Relaxed surfaces of PbBO3 (R-3)

Miller indices refer to the conventional cell with roughly a = 5.0 Å, c = 17.5 Å. A slab's termination, or an adsorbate's site, needn't be the most stable one. Unless it was free, the lattice is the bulk crystal's, which may come from another functional.

A (0001) slab (12 B, 36 O and 12 Pb atoms), relaxed in r2SCAN:
60
Lattice="5.0594 0 0 0 8.7631 0 0 0 31.7915" pbc="T T F"
Pb 5.038 8.743 7.609
O 1.95 8.611 8.733
O 1.683 6.235 8.795
O 3.87 7.226 8.829
B 2.48 7.316 8.838
O 4.327 1.704 8.871
O 1.402 2.78 8.867
B 0.044 2.889 8.943
O 4.425 4.057 9.001
Pb 2.515 1.541 10.149
Pb 0.026 5.755 10.063
O 3.651 0.12 11.315
O 0.539 7.499 11.293
B 5.029 8.748 11.292
O 0.771 1.101 11.386
B 2.559 4.399 11.374
O 1.196 4.553 11.446
O 3.37 5.51 11.376
O 3.1 3.13 11.484
Pb 0.033 2.935 13.03
Pb 2.495 7.283 12.971
O 1.74 0.331 14.636
O 3.907 1.333 14.634
O 4.248 4.729 14.613
O 1.362 5.702 14.614
O 4.491 7.105 14.589
B 2.536 1.452 14.695
O 1.955 2.701 14.666
B 5.052 5.849 14.656
Pb 0 0 15.896
Pb 2.53 4.382 15.896
B 0.008 2.914 17.136
O 3.104 6.063 17.126
B 2.523 7.311 17.097
O 0.568 1.658 17.202
O 3.697 3.061 17.177
O 0.811 4.034 17.178
O 1.153 7.43 17.158
O 3.319 8.432 17.156
Pb 2.564 1.48 18.82
Pb 5.026 5.828 18.762
O 3.863 4.211 20.346
O 1.959 5.633 20.307
O 1.69 3.253 20.415
B 2.5 4.364 20.417
O 4.288 7.662 20.406
B 0.03 0.015 20.5
O 4.52 1.264 20.498
O 1.408 8.643 20.477
Pb 2.544 7.222 21.642
Pb 5.033 3.008 21.729
O 0.634 4.707 22.791
B 5.015 5.874 22.849
O 3.657 5.983 22.924
O 0.733 7.06 22.921
B 2.579 1.448 22.954
O 1.189 1.537 22.963
O 3.376 2.528 22.997
O 3.11 0.152 23.058
Pb 0.021 0.02 24.183

A (0001) slab (6 B, 18 O and 6 Pb atoms), relaxed in r2SCAN with the first 15 atoms held:
30
Lattice="5.0594 0 0 -2.5297 4.3816 0 0 0 30.5705" pbc="T T F"
O -0.567 1.254 11.729
O 1.727 3.263 11.729
O -1.16 4.246 11.729
B 0 0 11.779
Pb 0 2.921 13
B 2.53 1.461 14.222
O 3.097 0.206 14.272
O 1.16 1.596 14.272
O 3.332 2.579 14.272
Pb 0 0 15.896
O -0.802 1.803 17.519
O 1.37 2.785 17.519
O -0.567 4.175 17.519
B 0 2.921 17.57
Pb 2.53 1.461 18.791
Pb 0 0 7.201
O 0.647 1.707 8.426
B 0 2.921 8.422
O -1.375 2.968 8.426
O 0.728 4.088 8.426
Pb 2.53 1.461 10.101
B 0 0 19.998
O 0.65 1.225 19.973
O -1.793 3.206 19.973
O 1.144 4.332 19.973
Pb 0 2.921 21.646
O 1.784 0.311 22.429
O 3.898 1.389 22.429
B 2.53 1.461 22.433
O 1.907 2.681 22.429

A (10-14) slab (8 B, 24 O and 8 Pb atoms), relaxed in r2SCAN:
40
Lattice="5.0594 0 0 0 8.2256 0 0 0 25.6891" pbc="T T F"
O 0.923 4.144 7.547
O 4.661 8.147 7.717
Pb 2.641 7.196 8.135
B 0.082 1.072 8.18
O 1.489 1.241 8.21
O 3.808 4.871 8.289
Pb 2.54 3.112 8.447
B 0.128 4.851 8.422
O 4.392 2.087 8.791
O 0.746 5.628 9.376
O 2.024 3.212 10.524
O 3.296 7.304 10.516
Pb 4.994 1.992 11.341
B 2.532 4.231 11.306
Pb 5.047 6.161 11.291
O 1.141 7.994 11.304
O 3.899 4.335 11.413
B 2.512 8.011 11.413
O 1.711 5.021 12.07
O 3.124 0.603 12.334
O 4.465 6.513 13.355
O 0.818 2.094 13.619
O 3.69 2.78 14.276
Pb 2.595 5.124 14.348
B 0.018 7.33 14.276
Pb 2.543 0.955 14.398
B 5.057 2.884 14.383
O 1.389 7.347 14.385
O 0.505 3.903 15.165
O 4.293 8.037 15.173
O 1.784 1.488 16.313
O 3.197 5.029 16.898
Pb 5.049 4.004 17.242
B 2.402 2.264 17.267
O 3.781 2.244 17.4
O 1.041 5.874 17.479
B 2.447 6.043 17.509
Pb 4.948 8.145 17.554
O 2.928 7.194 17.973
O 1.607 2.971 18.142

A (10-17) slab (20 B, 60 O and 20 Pb atoms), relaxed in r2SCAN:
100
Lattice="10.1188 0 0 -2.5297 11.7496 0 0 0 25.2167" pbc="T T F"
O 6.053 8.761 7.316
O 0.852 8.746 7.387
Pb -2.49 11.566 7.552
O 3.849 9.584 7.901
O -1.3 9.651 7.885
B 5.199 9.636 7.963
B 0.115 9.709 8.01
Pb 2.549 7.996 8.426
O -0.4 4.691 8.529
Pb 7.583 7.893 8.495
O 4.662 4.648 8.577
O 5.803 10.736 8.611
O 0.68 10.767 8.649
B 0.086 5.917 8.691
B 5.122 5.884 8.745
O 1.484 6.12 8.68
O 6.534 6.052 8.742
O -0.678 7.05 9.045
O 4.377 7.014 9.069
Pb 2.66 3.897 9.323
Pb 7.695 3.865 9.271
O 0.856 0.764 9.46
O 5.863 0.736 9.61
O 8.817 1.655 9.933
B 0.056 1.701 10.124
O 3.766 1.735 10.155
B 5.149 1.721 10.228
O 2.065 8.628 10.401
O 7.067 8.678 10.403
Pb 0.135 11.656 10.485
Pb 5.049 11.681 10.511
O 0.69 2.675 10.83
O 5.804 2.753 10.869
B 2.622 9.766 10.939
B 7.641 9.827 10.913
O -1.112 9.916 11.001
O 3.991 9.861 11.027
O 6.843 10.826 11.427
O 3.328 4.611 11.538
O 8.366 4.583 11.478
Pb -0.027 7.612 11.517
O 1.81 10.714 11.517
Pb 4.987 7.568 11.55
O 1.13 5.411 12.047
O 6.209 5.425 12.124
B 7.581 5.512 12.139
B 2.497 5.516 12.171
O 2.025 0.692 12.419
O 7.026 0.696 12.493
Pb -0.014 3.651 12.585
Pb 5.073 3.662 12.632
O 8.153 6.617 12.724
O 3.035 6.621 12.798
B 2.563 1.797 13.045
B 7.597 1.801 13.078
O 8.969 1.888 13.093
O 3.929 1.902 13.17
O 1.731 2.702 13.679
O 6.812 2.73 13.738
O 0.719 8.348 13.7
Pb -2.457 11.494 13.667
Pb 2.557 11.451 13.699
O 5.806 8.237 13.789
O 3.642 9.147 14.216
O -1.461 9.202 14.19
O -0.744 4.56 14.348
B 5.008 9.236 14.304
B -0.093 9.297 14.277
O 4.369 4.638 14.387
Pb 2.395 7.407 14.732
Pb 7.599 7.382 14.706
O 0.465 10.434 14.816
O 5.582 10.385 14.813
B -0.09 5.592 14.988
O 1.293 5.578 15.062
B 5.004 5.612 15.092
O 6.361 5.658 15.283
O -0.803 6.577 15.606
O 4.203 6.549 15.757
Pb 2.399 3.416 15.894
Pb 7.483 3.448 15.946
O 0.683 0.299 16.148
O 5.738 0.263 16.172
O 3.575 1.193 16.536
O 8.644 1.261 16.474
B -0.062 1.429 16.472
B 4.974 1.396 16.526
O 0.397 2.665 16.639
O 1.85 8.296 16.568
O 6.845 8.327 16.606
O 5.459 2.622 16.687
Pb 5.065 11.17 16.722
Pb -0.019 11.067 16.791
B 2.414 9.353 17.206
O 3.829 9.412 17.332
B 7.45 9.427 17.253
O -1.319 9.478 17.316
Pb 5.02 7.496 17.665
O 1.677 10.317 17.829
O 6.596 10.302 17.901

A (01-12) slab (6 B, 18 O and 6 Pb atoms), relaxed in r2SCAN:
30
Lattice="5.0594 0 0 0 6.4856 0 0 0 28.2368" pbc="T T F"
O 1.077 6.139 8.708
B 4.823 6.035 9.07
O 3.953 0.631 9.159
O 4.237 4.831 9.46
Pb 5.052 2.696 10.212
Pb 2.487 5.913 10.253
O 1.9 3.973 11.129
O 0.933 0.499 11.401
O 3.733 6.369 12.02
B 2.526 3.419 12.233
B 0.03 6.322 12.203
O 3.903 3.267 12.255
O 1.78 2.905 13.262
O 0.542 5.708 13.336
Pb 2.53 0.565 14.118
Pb 0 3.808 14.118
O 4.517 1.908 14.901
O 3.28 4.711 14.974
B 5.03 1.294 16.034
B 2.534 4.197 16.004
O 1.156 4.349 15.982
O 1.327 1.247 16.217
O 4.126 0.632 16.835
O 3.16 3.643 17.108
Pb 2.572 1.703 17.984
Pb 0.008 4.92 18.025
O 0.823 2.785 18.776
O 1.106 0.5 19.078
B 0.236 1.582 19.167
O 3.983 1.478 19.529
